Relaxed structures from a DFT study of a free-standing (011) film of 8 cation layers cut from polar orthorhombic (Pca21) ZrO2; polar axis c, with 2 × (F⁻ added on the positive face and O replaced by F on the negative face) per 38 Å² cell

They can include metastable forms, forms that only their symmetry keeps from distorting, and reference structures, such as a clean host or a free molecule. Many lattices were held, and may come from another functional. Learned potentials proposed many of the starting structures, and made any amorphous part.

A film (4 F, 30 O and 16 Zr atoms), relaxed in r2SCAN+rVV10:
50
Lattice="5.2732 0 0 0 7.1749 0 0 0 27.8" pbc="T T F"
F 4.851 5.404 6.98
O 4.032 1.641 7.435
F 1.907 6.293 7.561
O 1.217 1.977 7.841
Zr 0.091 0.205 7.936
Zr 4.977 3.445 7.944
O 3.126 3.85 8.61
Zr 2.712 1.764 9.336
O 0.602 4.514 9.331
O 3.871 7.03 9.305
Zr 2.426 5.491 9.628
O 1.202 0.176 9.697
O 4.644 2.253 10.042
O 1.994 2.695 10.966
O 3.907 5.17 11.062
Zr 0.165 3.656 11.34
Zr 5.04 7.041 11.322
O 1.339 5.533 11.467
O 3.17 0.377 11.919
O 0.542 1.078 12.696
O 3.961 3.389 12.828
Zr 2.803 5.282 13.02
Zr 2.448 1.875 13.067
O 1.272 3.739 13.204
O 4.727 5.943 13.426
O 2.092 6.589 14.387
O 3.91 1.62 14.604
Zr 5.084 3.486 14.744
Zr 0.168 0.078 14.789
O 1.326 1.972 14.98
O 3.177 4.278 15.115
O 0.535 4.98 15.894
O 3.978 7.004 16.342
Zr 2.803 1.705 16.469
Zr 2.406 5.496 16.487
O 1.272 0.192 16.746
O 4.632 2.665 16.841
O 2.011 3.104 17.773
O 3.841 5.186 18.112
Zr 5.065 7.047 18.182
O 3.241 0.846 18.475
Zr 0.077 3.599 18.471
O 1.238 5.507 18.501
O 0.49 1.513 19.196
Zr 2.344 1.922 19.859
Zr 2.73 5.161 19.872
O 3.858 3.389 19.967
F 4.548 6.245 20.249
O 1.397 3.724 20.37
F 2.216 7.135 20.82

A film (4 F, 30 O and 16 Zr atoms), relaxed in r2SCAN+rVV10:
50
Lattice="5.2732 0 0 0 7.1749 0 0 0 27.9" pbc="T T F"
F 4.873 5.396 6.99
O 4.051 1.633 7.446
F 1.931 6.281 7.571
Zr 0.113 0.197 7.938
O 1.241 1.97 7.851
Zr 4.998 3.435 7.958
O 3.142 3.844 8.618
O 0.615 4.515 9.344
O 3.899 7.017 9.308
Zr 2.735 1.754 9.353
Zr 2.444 5.48 9.634
O 1.224 0.174 9.701
O 4.671 2.257 10.034
O 2.022 2.724 10.972
O 3.918 5.168 11.079
Zr 0.184 3.647 11.348
Zr 5.059 7.054 11.319
O 1.35 5.537 11.475
O 3.176 0.422 11.854
O 0.527 1.155 12.665
O 3.981 3.391 12.853
Zr 2.816 5.304 13.014
Zr 2.452 1.854 13.066
O 1.297 3.754 13.223
O 4.737 6.013 13.387
O 2.11 6.715 14.297
O 3.913 1.638 14.653
Zr 5.099 3.51 14.73
Zr 0.19 0.065 14.807
O 1.312 1.982 15.002
O 3.217 4.388 15.068
O 0.538 5.112 15.806
O 3.978 7.016 16.422
Zr 2.798 1.734 16.459
Zr 2.42 5.441 16.541
O 1.316 0.196 16.802
O 4.615 2.771 16.847
O 1.97 3.376 17.435
O 3.858 5.193 18.244
Zr 5.061 7.059 18.2
Zr 0.2 3.618 18.427
O 3.307 1.045 18.549
O 1.236 5.549 18.566
O 0.602 1.595 19.119
Zr 2.674 5.362 20.005
Zr 2.323 1.721 20.088
F 4.025 3.33 20.113
F 4.594 6.334 20.277
O 1.586 3.697 20.396
O 2.167 7.093 20.91

A film (4 F, 30 O and 16 Zr atoms), relaxed in r2SCAN+rVV10:
50
Lattice="5.2732 0 0 0 7.1749 0 0 0 27.9" pbc="T T F"
F 4.889 5.404 6.999
O 4.068 1.645 7.456
F 1.946 6.292 7.575
Zr 0.131 0.208 7.944
O 1.259 1.982 7.864
Zr 5.014 3.446 7.969
O 3.159 3.855 8.628
O 3.918 7.025 9.313
Zr 2.752 1.766 9.369
O 0.629 4.53 9.355
Zr 2.459 5.491 9.643
O 1.241 0.184 9.708
O 4.69 2.269 10.041
O 2.041 2.748 10.981
O 3.932 5.183 11.092
Zr 5.074 7.072 11.322
Zr 0.199 3.656 11.357
O 1.364 5.552 11.487
O 3.191 0.456 11.836
O 0.534 1.188 12.663
O 3.995 3.408 12.867
Zr 2.827 5.316 13.021
Zr 2.465 1.858 13.078
O 1.316 3.765 13.238
O 4.746 6.041 13.388
O 2.125 6.76 14.271
O 3.926 1.659 14.667
Zr 5.116 3.521 14.732
Zr 0.201 0.073 14.815
O 1.317 1.991 15.031
O 3.237 4.412 15.085
O 0.574 5.125 15.798
O 4.03 7.034 16.429
Zr 2.813 1.743 16.478
Zr 2.435 5.431 16.573
O 1.374 0.185 16.831
O 4.621 2.806 16.855
O 1.98 3.349 17.517
O 3.903 5.258 18.217
Zr 5.148 7.074 18.223
O 3.374 1.022 18.537
Zr 0.096 3.592 18.478
O 1.275 5.492 18.634
O 0.661 1.625 19.199
Zr 2.838 5.32 19.988
Zr 2.467 1.732 20.084
O 3.849 3.43 20.083
F 4.707 6.329 20.263
F 1.426 3.75 20.578
O 2.379 7.106 20.901

A film (4 F, 30 O and 16 Zr atoms), relaxed in r2SCAN+rVV10:
50
Lattice="5.2732 0 0 0 7.1749 0 0 0 29.3" pbc="T T F"
F 4.924 5.409 6.98
O 4.079 1.632 7.452
F 1.977 6.294 7.585
Zr 0.149 0.195 7.931
O 1.278 1.977 7.856
Zr 5.032 3.44 7.964
O 3.161 3.873 8.574
O 3.952 7.002 9.312
Zr 2.772 1.763 9.361
O 0.608 4.577 9.354
Zr 2.468 5.459 9.643
O 1.262 0.191 9.703
O 4.723 2.315 9.949
O 2.104 2.897 10.909
O 3.927 5.202 11.139
Zr 0.217 3.62 11.329
Zr 5.088 7.101 11.284
O 1.357 5.576 11.508
O 3.208 0.609 11.691
O 0.516 1.427 12.435
O 3.999 3.426 12.904
Zr 2.819 5.336 13.013
Zr 2.444 1.833 13.059
O 1.357 3.785 13.249
O 4.693 6.191 13.39
O 2.053 6.936 14.043
Zr 5.146 3.526 14.654
O 3.93 1.676 14.804
Zr 0.19 0.021 14.936
O 1.231 1.968 15.049
O 3.326 4.433 15.204
O 0.661 5.122 15.684
Zr 2.75 1.623 16.508
O 3.937 6.904 16.579
O 1.392 0.089 16.823
Zr 2.435 5.303 16.768
O 1.889 3.285 17.43
O 4.421 2.008 17.676
O 4.074 4.986 18.347
Zr 5.107 7.054 18.358
Zr 0.253 3.385 18.801
O 1.302 5.503 18.77
O 1.018 1.284 19.333
O 3.587 0.023 19.739
Zr 2.885 5.003 20.121
O 4.013 3.204 20.268
O 1.511 3.53 20.426
Zr 2.615 1.709 20.525
F 3.044 5.621 21.916
F 2.257 1.262 22.32
